Computed properties of Cu3Mg2CdAs4 (P-42m)

Cu3Mg2CdAs4 was built from Cu3Zn3P4 (P-43m; itself a randomly generated crystal) by replacing Zn by Cd, then replacing 66.7% of the Cd by Mg in an ordered pattern, then replacing P by As.

How was it computed?
We optimised the atoms and lattice with plane-wave PBEsol in GPAW, keeping the symmetry. For comparison we relaxed it with the machine-learned potential PET-OMat-S.

Computing times, on virtual CPUs of a shared server
Method | k-points | One run
PBEsol (GPAW) | 6×6×6 | 2.1 min on 4 CPUs
TPSS (VASP) | 6×6×6 | not given
PET-OMat-S | n/a | under 1 s on 1 CPU
One run is the wall time to compute the 10-atom cell from scratch, at fixed geometry with those k-points, plus any analysis of its bands, orbitals and charges, which differs between methods.

A machine-learned potential finds that this structure, once disturbed, distorts and gains at least 42 meV per atom. The density of states is a broadened average over interpolated bands, and can be 20% or more from the value at the Fermi level itself.

What does the calculation predict?
Formation energy (eV/atom): PBEsol gives −0.049, PET-OMat-S gives −0.052
Volume per atom (Å³): PBEsol gives 19.90, PET-OMat-S gives 20.71
Density of states at E_F (states/eV per atom): PBEsol gives 0.45
Highest phonon at Γ (cm⁻¹): PET-OMat-S gives 256

It has no band gap in PBEsol, and the states at the Fermi level are mainly As p and Cu d.

What is known of its stability?
At 0 K, local-orbital RPBE in the program SIESTA finds a vibration that is very soft or unstable.

Where are the atoms?
data_Cu3Mg2CdAs4
_symmetry_space_group_name_H-M 'P-42m'
_symmetry_Int_Tables_number 111
_cell_length_a 5.772
_cell_length_b 5.772
_cell_length_c 5.973
_cell_angle_alpha 90
_cell_angle_beta 90
_cell_angle_gamma 90
loop_
_atom_site_label
_atom_site_fract_x
_atom_site_fract_y
_atom_site_fract_z
As1 0.205 0.205 0.2113
Cu1 0 0.5 0
Cu2 0 0 0.5
Cd1 0.5 0.5 0
Mg1 0 0.5 0.5